Relaxed point defects in Mo2C (Pbcn)

Each is one defect in a periodic cell, named by the atoms that it adds and removes. Nearby atoms may have rearranged, and its site needn't be the most stable one. Unless it was free, the lattice is the bulk crystal's, which may come from another functional.

One interstitial N atom (C24Mo48N), relaxed in r2SCAN with the lattice free:
73
Lattice="4.7723 -6.0265 5.1948 4.7812 -6.0249 -5.2011 14.3294 -0.0006 -0.0122" pbc="T T T"
C 7.18 -6.792 -3.906
C 11.944 -6.781 -3.916
C 16.714 -6.76 -3.914
Mo 8.345 -8.352 -3.018
Mo 13.121 -8.31 -3.034
Mo 17.882 -8.295 -3.02
Mo 8.385 -5.312 -3.025
Mo 13.14 -5.267 -3.03
Mo 17.938 -5.316 -2.999
Mo 5.962 -6.774 -2.197
Mo 10.744 -6.784 -2.205
Mo 15.481 -6.764 -2.226
Mo 6.008 -3.775 -2.184
Mo 10.761 -3.767 -2.197
Mo 15.514 -3.773 -2.204
C 9.582 -8.329 -1.325
C 14.316 -8.31 -1.322
C 19.097 -8.282 -1.306
C 7.184 -5.302 -1.31
C 11.943 -5.296 -1.315
C 16.698 -5.294 -1.319
C 4.794 -2.299 -1.295
C 9.55 -2.286 -1.307
C 14.328 -2.262 -1.321
Mo 8.447 -6.776 -0.46
Mo 8.365 -9.81 -0.444
Mo 13.112 -9.784 -0.424
Mo 17.902 -9.795 -0.429
Mo 13.145 -6.772 -0.426
Mo 17.86 -6.778 -0.415
Mo 3.549 -3.751 -0.417
Mo 8.361 -3.759 -0.427
Mo 13.11 -3.746 -0.436
Mo 3.63 -0.76 -0.402
Mo 8.372 -0.744 -0.417
Mo 13.143 -0.742 -0.422
Mo 10.733 -11.354 0.379
Mo 15.511 -11.33 0.393
Mo 20.282 -11.289 0.398
Mo 10.783 -8.335 0.404
Mo 15.506 -8.34 0.382
Mo 20.381 -8.304 0.378
Mo 6.006 -5.336 0.41
Mo 10.735 -5.303 0.391
Mo 15.446 -5.273 0.378
Mo 6.013 -2.328 0.402
Mo 10.762 -2.278 0.404
Mo 15.54 -2.279 0.387
C 9.572 -9.819 1.285
C 14.319 -9.804 1.287
C 19.095 -9.754 1.282
C 7.331 -6.788 1.284
C 11.94 -6.78 1.284
C 16.554 -6.775 1.289
N 19.105 -6.772 1.281
C 4.782 -3.793 1.289
C 9.566 -3.76 1.286
C 14.313 -3.742 1.289
Mo 8.385 -8.353 2.18
Mo 13.109 -8.325 2.174
Mo 17.82 -8.298 2.193
Mo 8.44 -5.297 2.203
Mo 13.141 -5.286 2.172
Mo 17.882 -5.327 2.162
Mo 6.013 -6.787 2.986
Mo 10.743 -6.79 3.003
Mo 15.44 -6.755 3.025
Mo 6.018 -3.765 2.995
Mo 10.772 -3.751 3.001
Mo 15.509 -3.745 3.017
C 7.183 -5.315 3.894
C 11.938 -5.295 3.887
C 16.701 -5.285 3.882
